Relaxed surfaces of Mn2Pd9Tl (P4/mmm)

Miller indices refer to the conventional cell with roughly a = 4.0 Å, c = 11.9 Å. A slab's termination, or an adsorbate's site, needn't be the most stable one. Unless it was free, the lattice is the bulk crystal's, which may come from another functional.

A (113) slab (8 Mn, 36 Pd and 4 Tl atoms, net moment 41.5 μB), relaxed in r2SCAN:
48
Lattice="5.58 0 0 2.79 14.5344 0 0 0 21.3902" pbc="T T F"
Tl 5.58 9.716 7.011
Pd 2.79 0.06 7.337
Pd 1.385 2.438 7.336
Pd 4.195 2.438 7.336
Pd 5.58 4.792 7.298
Pd 1.393 7.189 7.266
Pd 4.187 7.189 7.266
Pd 2.79 9.765 7.295
Pd 4.188 12.232 7.325
Pd 6.972 12.232 7.325
Mn 5.58 0.043 7.411
Mn 2.79 4.836 7.386
Mn 5.58 3.232 9.543
Pd 1.392 5.587 9.547
Pd 4.188 5.587 9.547
Tl 2.79 8.096 9.532
Pd 5.58 8.144 9.526
Mn 5.58 12.989 9.529
Pd 1.399 0.841 9.586
Pd 4.181 0.841 9.586
Pd 2.79 3.208 9.583
Pd 4.197 10.621 9.57
Pd 6.963 10.621 9.57
Pd 2.79 12.988 9.578
Pd 5.58 1.621 11.812
Pd 1.407 3.987 11.821
Pd 4.173 3.987 11.821
Pd 4.182 9.022 11.843
Pd 6.978 9.022 11.843
Mn 2.79 11.377 11.847
Pd 5.58 11.401 11.807
Pd 4.189 13.768 11.805
Pd 6.971 13.768 11.805
Mn 2.79 1.619 11.861
Pd 2.79 6.465 11.864
Tl 5.58 6.513 11.858
Mn 5.58 0.032 13.979
Mn 5.58 9.772 14.004
Pd 2.79 0.015 14.053
Pd 1.398 2.377 14.066
Pd 4.182 2.377 14.066
Pd 5.58 4.844 14.095
Pd 4.183 7.42 14.124
Pd 6.977 7.42 14.124
Pd 2.79 9.816 14.093
Pd 4.175 12.171 14.055
Pd 6.985 12.171 14.055
Tl 2.79 4.893 14.38

A (113) slab with O added as an adsorbate (16 Mn, 1 O, 72 Pd and 8 Tl atoms, net moment 81.4 μB), relaxed in r2SCAN with the first 48 atoms held:
97
Lattice="11.16 0 0 2.79 14.5344 0 0 0 21.3902" pbc="T T F"
Tl 5.58 9.716 5.761
Tl 11.16 9.716 5.761
Pd 5.58 4.792 6.048
Pd 11.16 4.792 6.048
Pd 1.393 7.189 6.016
Pd 4.187 7.189 6.016
Pd 6.973 7.189 6.016
Pd 9.767 7.189 6.016
Pd 2.79 9.765 6.045
Pd 8.37 9.765 6.045
Pd 2.79 0.06 6.087
Pd 8.37 0.06 6.087
Pd 1.385 2.438 6.086
Pd 4.195 2.438 6.086
Pd 6.965 2.438 6.086
Pd 9.775 2.438 6.086
Mn 2.79 4.836 6.136
Mn 8.37 4.836 6.136
Pd 4.188 12.232 6.075
Pd 6.972 12.232 6.075
Pd 9.768 12.232 6.075
Pd 12.552 12.232 6.075
Mn 5.58 0.043 6.161
Mn 11.16 0.043 6.161
Pd 1.399 0.841 8.336
Pd 4.181 0.841 8.336
Pd 6.979 0.841 8.336
Pd 9.761 0.841 8.336
Pd 2.79 3.208 8.333
Mn 5.58 3.232 8.293
Pd 8.37 3.208 8.333
Mn 11.16 3.232 8.293
Pd 1.392 5.587 8.297
Pd 4.188 5.587 8.297
Pd 6.972 5.587 8.297
Pd 9.768 5.587 8.297
Tl 2.79 8.096 8.282
Pd 5.58 8.144 8.276
Tl 8.37 8.096 8.282
Pd 11.16 8.144 8.276
Pd 4.197 10.621 8.32
Pd 6.963 10.621 8.32
Pd 9.777 10.621 8.32
Pd 12.543 10.621 8.32
Pd 2.79 12.988 8.328
Mn 5.58 12.989 8.279
Pd 8.37 12.988 8.328
Mn 11.16 12.989 8.279
Pd 6.967 13.77 10.547
Mn 2.791 1.625 10.609
Pd 5.58 1.625 10.561
Mn 8.371 1.62 10.612
Pd 11.161 1.619 10.563
Pd 1.405 3.989 10.568
Pd 4.171 3.993 10.57
Pd 6.988 3.989 10.569
Pd 9.752 3.985 10.569
Pd 2.785 6.47 10.605
Tl 5.583 6.509 10.601
Pd 8.369 6.468 10.613
Tl 11.154 6.508 10.603
Pd 4.185 9.02 10.594
Pd 6.972 9.027 10.605
Pd 9.759 9.02 10.594
Pd 12.555 9.031 10.612
Mn 2.787 11.379 10.599
Pd 5.581 11.405 10.56
Mn 8.373 11.376 10.589
Pd 11.159 11.4 10.556
Pd 4.174 13.765 10.577
Pd 9.768 13.771 10.55
Pd 12.548 13.77 10.554
Mn 5.585 0.039 12.728
Mn 11.158 0.031 12.735
Pd 2.809 0.045 12.784
Pd 8.369 0.015 12.8
Pd 1.399 2.381 12.815
Pd 4.194 2.391 12.817
Pd 6.985 2.377 12.815
Pd 9.766 2.371 12.817
Pd 5.592 4.841 12.847
Pd 11.16 4.832 12.845
Mn 5.636 9.734 12.827
Pd 8.385 9.815 12.837
Mn 11.162 9.769 12.761
Pd 4.204 12.234 12.841
Pd 7.028 12.196 12.791
Pd 9.766 12.173 12.798
Pd 12.558 12.174 12.802
Pd 4.185 7.364 12.856
Pd 6.991 7.402 12.868
Pd 9.762 7.413 12.873
Pd 12.54 7.379 12.861
Pd 2.734 9.755 12.878
Tl 2.79 4.882 13.133
Tl 8.379 4.883 13.128
O 4.354 10.492 13.911

A (113) slab with O added as an adsorbate (16 Mn, 1 O, 72 Pd and 8 Tl atoms, net moment 81.4 μB), relaxed in r2SCAN with the first 48 atoms held:
97
Lattice="11.16 0 0 2.79 14.5344 0 0 0 21.3902" pbc="T T F"
Tl 5.58 9.716 5.761
Tl 11.16 9.716 5.761
Pd 5.58 4.792 6.048
Pd 11.16 4.792 6.048
Pd 1.393 7.189 6.016
Pd 4.187 7.189 6.016
Pd 6.973 7.189 6.016
Pd 9.767 7.189 6.016
Pd 2.79 9.765 6.045
Pd 8.37 9.765 6.045
Pd 2.79 0.06 6.087
Pd 8.37 0.06 6.087
Pd 1.385 2.438 6.086
Pd 4.195 2.438 6.086
Pd 6.965 2.438 6.086
Pd 9.775 2.438 6.086
Mn 2.79 4.836 6.136
Mn 8.37 4.836 6.136
Pd 4.188 12.232 6.075
Pd 6.972 12.232 6.075
Pd 9.768 12.232 6.075
Pd 12.552 12.232 6.075
Mn 5.58 0.043 6.161
Mn 11.16 0.043 6.161
Pd 1.399 0.841 8.336
Pd 4.181 0.841 8.336
Pd 6.979 0.841 8.336
Pd 9.761 0.841 8.336
Pd 2.79 3.208 8.333
Mn 5.58 3.232 8.293
Pd 8.37 3.208 8.333
Mn 11.16 3.232 8.293
Pd 1.392 5.587 8.297
Pd 4.188 5.587 8.297
Pd 6.972 5.587 8.297
Pd 9.768 5.587 8.297
Tl 2.79 8.096 8.282
Pd 5.58 8.144 8.276
Tl 8.37 8.096 8.282
Pd 11.16 8.144 8.276
Pd 4.197 10.621 8.32
Pd 6.963 10.621 8.32
Pd 9.777 10.621 8.32
Pd 12.543 10.621 8.32
Pd 2.79 12.988 8.328
Mn 5.58 12.989 8.279
Pd 8.37 12.988 8.328
Mn 11.16 12.989 8.279
Pd 11.161 11.4 10.543
Pd 9.773 13.775 10.547
Pd 12.549 13.774 10.547
Mn 2.791 1.619 10.605
Pd 5.58 1.621 10.563
Mn 8.371 1.621 10.613
Pd 11.162 1.62 10.563
Pd 1.408 3.989 10.566
Pd 4.173 3.988 10.567
Pd 6.987 3.987 10.569
Pd 9.754 3.987 10.568
Pd 2.789 6.465 10.612
Tl 5.58 6.508 10.603
Pd 8.37 6.463 10.612
Tl 11.16 6.511 10.604
Pd 4.189 9.026 10.603
Pd 6.973 9.025 10.602
Pd 9.761 9.018 10.587
Pd 12.561 9.019 10.587
Mn 2.79 11.379 10.601
Pd 5.582 11.411 10.554
Mn 8.373 11.379 10.6
Pd 4.175 13.759 10.572
Pd 6.987 13.759 10.571
Mn 5.594 0.034 12.733
Mn 11.151 0.032 12.733
Pd 8.374 0.024 12.799
Pd 2.792 0.051 12.787
Pd 1.397 2.388 12.812
Pd 4.189 2.388 12.813
Pd 6.981 2.379 12.817
Pd 9.766 2.38 12.818
Pd 5.585 4.841 12.846
Pd 11.162 4.845 12.844
Mn 5.583 9.683 12.805
Pd 2.755 9.803 12.833
Pd 8.409 9.806 12.832
Mn 11.162 9.78 12.754
Pd 9.774 12.178 12.782
Pd 12.552 12.176 12.784
Pd 4.178 7.395 12.865
Pd 6.985 7.395 12.865
Pd 9.766 7.408 12.869
Pd 12.554 7.406 12.87
Pd 4.131 12.212 12.866
Pd 7.037 12.215 12.865
Tl 2.79 4.885 13.129
Tl 8.377 4.881 13.127
O 5.586 11.134 13.896

A (113) slab with CO added as an adsorbate (1 C, 16 Mn, 1 O, 72 Pd and 8 Tl atoms, net moment 82.5 μB), relaxed in r2SCAN with the first 48 atoms held:
98
Lattice="11.16 0 0 2.79 14.5344 0 0 0 21.3902" pbc="T T F"
Tl 5.58 9.716 5.761
Tl 11.16 9.716 5.761
Pd 5.58 4.792 6.048
Pd 11.16 4.792 6.048
Pd 1.393 7.189 6.016
Pd 4.187 7.189 6.016
Pd 6.973 7.189 6.016
Pd 9.767 7.189 6.016
Pd 2.79 9.765 6.045
Pd 8.37 9.765 6.045
Pd 2.79 0.06 6.087
Pd 8.37 0.06 6.087
Pd 1.385 2.438 6.086
Pd 4.195 2.438 6.086
Pd 6.965 2.438 6.086
Pd 9.775 2.438 6.086
Mn 2.79 4.836 6.136
Mn 8.37 4.836 6.136
Pd 4.188 12.232 6.075
Pd 6.972 12.232 6.075
Pd 9.768 12.232 6.075
Pd 12.552 12.232 6.075
Mn 5.58 0.043 6.161
Mn 11.16 0.043 6.161
Pd 1.399 0.841 8.336
Pd 4.181 0.841 8.336
Pd 6.979 0.841 8.336
Pd 9.761 0.841 8.336
Pd 2.79 3.208 8.333
Mn 5.58 3.232 8.293
Pd 8.37 3.208 8.333
Mn 11.16 3.232 8.293
Pd 1.392 5.587 8.297
Pd 4.188 5.587 8.297
Pd 6.972 5.587 8.297
Pd 9.768 5.587 8.297
Tl 2.79 8.096 8.282
Pd 5.58 8.144 8.276
Tl 8.37 8.096 8.282
Pd 11.16 8.144 8.276
Pd 4.197 10.621 8.32
Pd 6.963 10.621 8.32
Pd 9.777 10.621 8.32
Pd 12.543 10.621 8.32
Pd 2.79 12.988 8.328
Mn 5.58 12.989 8.279
Pd 8.37 12.988 8.328
Mn 11.16 12.989 8.279
Mn 2.797 1.623 10.611
Pd 5.582 1.625 10.562
Mn 8.365 1.622 10.611
Pd 11.16 1.618 10.558
Pd 1.411 3.987 10.562
Pd 4.186 4 10.59
Pd 6.975 4.001 10.59
Pd 9.751 3.987 10.562
Pd 2.803 6.473 10.625
Tl 5.581 6.512 10.627
Pd 8.36 6.475 10.626
Tl 11.161 6.509 10.602
Pd 4.184 9.005 10.611
Pd 6.979 9.005 10.611
Pd 9.758 9.019 10.591
Pd 12.564 9.019 10.591
Mn 2.793 11.373 10.595
Pd 5.581 11.394 10.558
Mn 8.369 11.37 10.594
Pd 11.161 11.399 10.555
Pd 4.193 13.768 10.555
Pd 6.972 13.766 10.552
Pd 9.768 13.766 10.555
Pd 12.551 13.767 10.556
Mn 5.583 0.032 12.726
Mn 11.161 0.025 12.727
Mn 11.163 9.766 12.748
Pd 2.8 0.01 12.804
Pd 8.367 0.013 12.805
Pd 1.399 2.36 12.809
Pd 4.192 2.385 12.819
Pd 6.973 2.385 12.817
Pd 9.766 2.363 12.81
Pd 11.163 4.836 12.835
Pd 2.791 9.809 12.838
Mn 5.583 9.794 12.755
Pd 8.373 9.807 12.839
Pd 4.175 12.171 12.805
Pd 6.993 12.17 12.803
Pd 9.759 12.167 12.805
Pd 12.565 12.168 12.806
Pd 9.762 7.417 12.865
Pd 12.564 7.416 12.865
Pd 5.584 4.911 12.998
Pd 4.194 7.403 13.007
Pd 6.971 7.401 13.009
Tl 2.763 4.861 13.098
Tl 8.403 4.863 13.098
C 5.582 6.638 14.332
O 5.579 6.573 15.503
